Relaxed point defects in BaBi2O4 (C2/m)

Each is one defect in a periodic cell, named by the atoms that it adds and removes. Nearby atoms may have rearranged, and its site needn't be the most stable one. Unless it was free, the lattice is the bulk crystal's, which may come from another functional.

One interstitial O atom (Ba8Bi16O33), loosely relaxed in r2SCAN+rVV10:
57
Lattice="0.4876 -8.8505 -6.0565 -0.4876 -8.8505 6.0565 -9.3063 -2.2126 -6.5615" pbc="T T T"
Ba -3.933 -8.882 -7.921
Bi -7.293 -11.132 -7.677
Bi -7.287 -6.593 -7.678
Bi -7.334 -15.545 -7.619
O -5.282 -6.651 -7.35
O -5.289 -11.09 -7.341
O -7.46 -8.865 -7.12
O -7.428 -13.3 -6.944
O -7.389 -4.427 -6.94
O -1.409 -11.091 -5.684
O -7.792 -11.056 -5.552
O -7.79 -6.67 -5.554
O -7.81 -15.495 -5.477
O -7.82 -2.228 -5.485
O -3.536 -13.302 -5.289
O -3.561 -8.872 -5.289
Bi -8.007 -8.864 -5.017
Bi -1.552 -8.909 -4.967
Bi -8.105 -17.711 -4.857
Bi -8.107 -13.293 -4.916
Bi -8.096 -4.433 -4.92
Ba -4.916 -15.508 -4.733
Ba -4.897 -11.105 -4.72
Ba -4.899 -6.63 -4.722
O -6.311 -8.865 -3.873
O -6.319 -17.717 -3.844
O -6.356 -13.298 -3.842
O -6.351 -4.426 -3.838
O -2.996 -6.643 -2.772
O -3.016 -15.487 -2.715
O -2.973 -11.077 -2.73
O -2.98 -2.244 -2.732
Ba -4.435 -13.259 -1.862
Ba -4.388 -8.856 -1.86
Ba -4.413 -4.458 -1.847
Bi -1.215 -11.079 -1.668
Bi -1.23 -6.647 -1.726
Bi -1.229 -2.231 -1.66
Bi -1.308 -15.502 -1.582
Bi -7.822 -11.028 -1.564
O -5.796 -11.039 -1.296
O -5.797 -6.676 -1.294
O -1.505 -8.872 -1.109
O -1.513 -4.437 -1.1
O -1.553 -17.7 -1.036
O -1.524 -13.308 -1.031
O -7.924 -8.862 -0.827
O -1.97 -6.653 0.274
O -1.876 -11.067 0.366
O -1.876 -15.502 0.522
O -4.036 -13.269 0.751
O -4.014 -8.859 0.761
Bi -1.99 -8.817 1.029
Bi -1.998 -4.494 1.037
Bi -2.03 -13.242 1.091
Ba -5.404 -11.059 1.324
O -0.257 -6.657 2.987

One interstitial O atom (Ba8Bi16O33, charge +2), loosely relaxed in r2SCAN+rVV10:
57
Lattice="0.4876 -8.8505 -6.0565 -0.4876 -8.8505 6.0565 -9.3063 -2.2126 -6.5615" pbc="T T T"
Ba -3.866 -8.847 -7.869
Bi -7.265 -15.468 -7.71
Bi -7.331 -11.236 -7.709
Bi -7.385 -6.548 -7.662
O -5.327 -11.018 -7.405
O -5.393 -6.772 -7.284
O -8.219 -8.876 -7.228
O -7.286 -13.358 -6.898
O -7.308 -4.386 -6.894
O -1.314 -11.102 -5.763
O -7.786 -11.085 -5.579
O -7.788 -15.587 -5.527
O -3.45 -13.272 -5.472
O -7.849 -6.669 -5.54
O -7.821 -2.119 -5.507
O -3.516 -8.865 -5.209
Bi -7.934 -17.698 -5.007
Bi -1.48 -8.76 -5.032
Bi -8.071 -13.281 -4.905
Bi -8.222 -8.909 -4.949
Bi -8.122 -4.449 -4.913
Ba -4.785 -15.467 -4.826
Ba -4.885 -11.109 -4.785
Ba -4.972 -6.683 -4.723
O -6.387 -8.902 -4.018
O -6.309 -17.689 -3.832
O -6.333 -13.308 -3.822
O -6.419 -4.436 -3.777
O 0.084 -6.673 -3.45
O -3.057 -15.471 -2.807
O -2.963 -11.152 -2.749
O -2.66 -6.61 -2.724
O -2.941 -2.223 -2.747
Ba -4.265 -8.889 -1.997
Ba -4.339 -4.426 -1.97
Bi -1.272 -15.485 -1.794
Ba -4.467 -13.323 -1.795
Bi -1.2 -11.202 -1.716
Bi -1.167 -2.135 -1.73
Bi -7.777 -11.085 -1.616
Bi -1.012 -6.648 -1.518
O -5.738 -6.734 -1.422
O -5.78 -10.972 -1.301
O -1.522 -17.701 -1.142
O -1.553 -13.312 -1.112
O -1.257 -8.78 -1.113
O -1.187 -4.522 -1.086
O -8.174 -8.855 -1.046
O -2.075 -15.509 0.2
O -1.87 -11.058 0.296
O -1.777 -6.65 0.455
O -3.957 -8.865 0.622
O -4.049 -13.316 0.847
Bi -2.012 -13.412 1.045
Bi -1.958 -8.925 1
Bi -1.948 -4.38 1.012
Ba -5.315 -11.059 1.308

One interstitial O atom (Ba8Bi16O33, charge +1, atomic moments summing to 0.9 μB), loosely relaxed in r2SCAN+rVV10:
57
Lattice="0.4876 -8.8505 -6.0565 -0.4876 -8.8505 6.0565 -9.3063 -2.2126 -6.5615" pbc="T T T"
Ba -3.885 -8.855 -7.913
Bi -7.266 -15.475 -7.738
Bi -7.376 -11.12 -7.663
Bi -7.389 -6.637 -7.643
O -5.355 -10.99 -7.362
O -5.378 -6.764 -7.298
O -8.023 -8.875 -7.078
O -7.367 -13.315 -6.963
O -7.396 -4.422 -6.96
O -1.369 -11.075 -5.758
O -7.742 -15.548 -5.585
O -7.787 -2.17 -5.57
O -7.815 -11.089 -5.53
O -7.842 -6.658 -5.51
O -3.479 -13.268 -5.415
O -3.504 -8.855 -5.256
Bi -1.47 -8.804 -5.05
Bi -7.961 -17.701 -5.027
Bi -8.062 -13.318 -4.937
Bi -8.182 -8.884 -4.898
Bi -8.098 -4.43 -4.94
Ba -4.806 -15.492 -4.832
Ba -4.908 -11.091 -4.759
Ba -4.945 -6.665 -4.728
O -6.345 -8.886 -3.974
O -6.279 -17.704 -3.888
O -6.302 -13.324 -3.89
O -6.352 -4.427 -3.871
O 0.113 -6.609 -3.253
O -3.024 -15.492 -2.802
O -2.943 -11.135 -2.768
O -2.94 -2.235 -2.767
O -2.87 -6.608 -2.647
Ba -4.318 -8.891 -1.972
Ba -4.456 -13.351 -1.855
Ba -4.402 -4.388 -1.929
Bi -1.243 -15.503 -1.783
Bi -1.187 -11.161 -1.714
Bi -7.77 -11.093 -1.656
Bi -1.172 -2.183 -1.723
Bi -1.148 -6.641 -1.538
O -5.736 -6.68 -1.431
O -5.762 -11.053 -1.348
O -1.51 -17.722 -1.15
O -1.509 -13.306 -1.136
O -7.971 -8.861 -1.082
O -1.33 -8.808 -1.072
O -1.292 -4.488 -1.039
O -1.975 -15.511 0.221
O -1.868 -11.087 0.304
O -1.785 -6.651 0.501
O -3.966 -8.885 0.639
O -4.016 -13.322 0.765
Bi -1.984 -13.378 1.016
Bi -1.971 -8.949 1.03
Bi -1.978 -4.354 1.055
Ba -5.338 -11.082 1.278

One interstitial O atom (Ba20Bi40O81, charge -1, atomic moments summing to 0.9 μB), relaxed in r2SCAN+rVV10:
141
Lattice="9.7939 11.0631 0.505 -9.7939 11.0631 -0.505 -0.9752 -8.8505 12.113" pbc="T T T"
O -1.822 2.201 0.338
O -1.876 6.623 0.378
O -1.894 11.053 0.384
O -1.88 15.478 0.372
O -8.186 11.053 0.527
O -4.033 4.407 0.769
O -4.043 8.83 0.766
O 7.952 8.836 0.837
O -4.043 13.278 0.773
Bi -2.012 4.41 1.038
Bi -2.013 17.689 1.037
O 1.509 4.413 1.078
Bi -2.026 8.835 1.054
O 1.516 8.845 1.076
Bi -2.026 13.272 1.057
O 1.518 13.266 1.075
O 1.515 17.695 1.076
Bi -8.617 8.902 1.159
O 5.759 6.634 1.282
Ba -5.406 11.055 1.326
O 5.731 11.058 1.282
Ba -5.431 6.629 1.353
Bi 7.793 11.05 1.475
Bi 1.173 2.139 1.665
Bi 1.201 6.619 1.66
Bi 1.198 11.056 1.663
Bi 1.203 15.492 1.659
Ba 4.358 4.416 1.872
Ba 4.377 8.85 1.866
Ba 4.375 13.263 1.869
O -6.854 8.865 2.231
O 2.937 2.174 2.738
O 2.955 6.633 2.731
O 2.948 11.054 2.739
O 2.958 15.479 2.728
O -0.891 -0.022 2.841
O -3.483 2.169 3.329
O -3.458 6.622 3.31
O -3.447 11.059 3.303
O -3.453 15.494 3.31
O 6.316 8.895 3.826
Ba -4.851 4.4 4.205
Ba -4.872 8.841 4.186
Ba -4.869 13.273 4.192
Bi -1.705 2.036 4.351
Bi -1.707 6.587 4.395
Bi -1.7 11.056 4.388
Bi -1.703 15.53 4.396
Bi -8.269 6.658 4.491
Ba 4.951 6.658 4.702
O -6.248 6.621 4.761
Bi 8.095 9.035 4.845
O -6.215 11.06 4.775
Ba 4.859 11.059 4.765
Bi 1.559 0.003 4.99
O -2.032 4.408 4.967
Bi 1.525 4.408 4.997
O -2.016 8.842 4.967
Bi 1.503 8.834 5.015
O -2.015 13.27 4.964
Bi 1.505 13.288 5.015
O -2.21 -0.001 5.119
O -8.348 8.85 5.186
O 3.547 4.437 5.259
O 3.518 8.829 5.308
O 3.519 13.288 5.311
O 7.768 6.644 5.467
O 1.44 2.213 5.691
O 1.364 6.63 5.681
O 1.39 11.061 5.685
O 1.369 15.495 5.676
O -2.381 6.633 6.427
O -2.38 11.056 6.419
O -2.375 -2.189 6.457
O -2.376 2.185 6.461
O -8.749 6.643 6.617
O -4.526 4.398 6.836
O -4.524 8.837 6.808
O -4.609 -0.005 6.936
O 7.411 4.418 6.932
O 1.054 0.001 7.125
Bi -2.495 4.358 7.076
O 1.046 4.419 7.123
Bi -2.504 8.83 7.083
O 1.008 8.841 7.135
Bi -2.498 13.285 7.082
O 1.009 13.282 7.133
Bi -2.594 -0.005 7.222
Bi -9.093 4.447 7.207
O 5.273 2.212 7.326
O 5.271 6.662 7.33
Ba -5.939 2.226 7.434
Ba -5.884 6.627 7.385
Bi 7.301 6.703 7.573
Bi 0.731 -2.204 7.712
Bi 0.73 2.203 7.713
Bi 0.698 6.613 7.717
Bi 0.688 11.061 7.709
Ba 3.914 -0.009 7.898
Ba 3.915 4.432 7.885
Ba 3.85 8.827 7.933
O -7.342 4.442 8.285
O 2.48 -2.214 8.79
O 2.482 2.214 8.789
O 2.452 6.612 8.79
O 2.421 11.062 8.809
O -3.958 -2.215 9.398
O -3.946 2.197 9.395
O -3.963 6.634 9.393
O -3.961 11.032 9.377
O 5.821 4.424 9.897
Ba -5.378 -0.013 10.249
Ba -5.362 4.429 10.258
Ba -5.388 8.835 10.268
Bi -2.195 -2.225 10.448
Bi -2.2 6.625 10.44
Bi -2.178 11.034 10.392
Bi -8.74 2.203 10.519
Bi -2.194 2.204 10.462
Ba 4.421 2.204 10.75
O -6.721 2.211 10.794
Ba 4.414 6.628 10.771
Bi 7.613 4.429 10.894
O -6.753 6.617 10.856
O -2.522 -4.426 11.025
O -2.514 -0.011 11.046
O -2.52 4.412 11.046
O -2.519 8.824 11.024
Bi 1.023 -4.453 11.077
Bi 1.034 -0.011 11.069
Bi 1.035 4.418 11.068
Bi 1.018 8.858 11.073
O -8.919 4.41 11.218
O 3.04 8.845 11.34
O 3.05 -0.004 11.351
O 7.358 2.199 11.39
O 3.051 4.413 11.354
O 0.907 -2.217 11.74
O 0.899 2.204 11.741
O 0.904 6.626 11.738
O 0.889 11.06 11.726
